Relaxed structures from a DFT study of HF adsorbed on α-quartz SiO2(10-10) with 7.6 vicinal silanols per nm²

They can include metastable forms and reference structures, such as a clean host or a free molecule. Learned potentials proposed many of the starting structures, and made any amorphous part.

A slab (FH21O70Si30), relaxed in r2SCAN+rVV10 with the first 50 atoms held:
122
Lattice="11.1211 0 0 0.9374 11.7659 0 0 0 26" pbc="T T F"
O 2.27 1.44 5
O 9.13 3.794 5
O 4.869 6.147 5
O 11.729 8.5 5
O 7.468 10.853 5
H 1.326 1.627 5.058
H 8.186 3.98 5.058
H 3.925 6.333 5.058
H 10.785 8.686 5.058
H 6.524 11.04 5.058
H 9.507 0.821 5.15
H 5.245 3.174 5.15
H 0.985 5.527 5.15
H 7.845 7.88 5.15
H 3.584 10.234 5.15
O 10.154 1.363 5.607
O 5.894 3.716 5.607
O 1.633 6.069 5.607
O 8.493 8.422 5.607
O 4.232 10.776 5.607
Si 2.844 0.477 6.166
Si 9.704 2.83 6.166
Si 5.443 5.183 6.166
Si 1.182 7.536 6.166
Si 8.042 9.889 6.166
O 4.239 1.069 6.729
O 11.099 3.422 6.729
O 6.838 5.776 6.729
O 2.577 8.129 6.729
O 9.437 10.482 6.729
O 1.736 0.404 7.335
O 8.596 2.757 7.335
O 4.335 5.111 7.335
O 11.195 7.464 7.335
O 6.935 9.817 7.335
O 6.589 1.14 7.897
O 2.328 3.493 7.897
O 9.188 5.846 7.897
O 4.928 8.199 7.897
O 11.788 10.553 7.897
Si 5.005 1.33 8.123
Si 0.744 3.684 8.123
Si 7.604 6.037 8.123
Si 3.343 8.39 8.123
Si 10.203 10.743 8.123
Si 8.002 1.723 8.425
Si 3.741 4.076 8.425
Si 10.601 6.429 8.425
Si 6.34 8.782 8.425
Si 2.079 11.135 8.425
O 9.005 0.482 8.65
O 4.744 2.836 8.65
O 0.483 5.189 8.655
O 7.344 7.543 8.651
O 3.082 9.894 8.654
O 4.454 0.28 9.216
O 11.298 2.632 9.209
O 7.069 4.995 9.241
O 2.773 7.336 9.203
O 9.66 9.699 9.225
O 0.934 0.152 9.817
O 7.792 2.502 9.818
O 3.541 4.859 9.817
O 10.396 7.221 9.819
O 6.146 9.566 9.818
Si 0.597 1.624 10.394
Si 7.496 3.973 10.42
Si 3.218 6.336 10.384
Si 10.103 8.699 10.404
Si 5.818 11.04 10.399
O 1.924 2.202 11.111
O 8.861 4.506 11.113
O 4.559 6.926 11.069
O 11.442 9.258 11.124
O 7.147 11.598 11.133
O 10.469 1.501 11.406
O 1.996 6.232 11.427
O 8.863 8.63 11.445
O 4.562 10.923 11.404
O 6.284 3.867 11.478
O 4.313 2.255 12.251
O 11.2 4.639 12.325
O 6.913 6.976 12.257
Si 5.331 7.243 12.447
O 2.66 9.365 12.398
O 9.49 11.688 12.374
Si 6.965 0.163 12.521
Si 2.742 2.527 12.464
Si 9.618 4.898 12.482
Si 1.073 9.616 12.51
Si 8.346 7.638 12.606
Si 9.994 0.609 12.674
Si 5.734 2.933 12.691
Si 1.525 5.295 12.664
Si 4.123 10.016 12.671
O 9.428 6.467 12.81
O 5.164 8.795 12.85
O 6.751 1.7 12.935
O 2.56 4.078 12.865
O 11.977 11.163 12.898
O 2.218 1.562 13.68
O 9.04 4.011 13.723
O 4.782 6.294 13.654
O 11.651 8.643 13.71
O 7.364 10.925 13.704
H 2.928 0.007 14.024
O 10.088 1.499 14.014
H 1.305 1.653 13.987
H 9.649 2.373 14.028
H 5.355 4.678 14.034
O 1.62 6.16 14.025
H 3.865 6.389 13.954
H 1.208 7.046 14.018
O 8.346 8.428 14.038
H 10.735 8.727 14.004
H 7.95 9.331 14.04
O 4.283 10.887 14.022
H 6.44 11.019 13.991
O 5.66 3.753 14.064
H 8.482 4.477 14.363
H 7.997 7.079 15.096
F 7.829 6.182 15.341
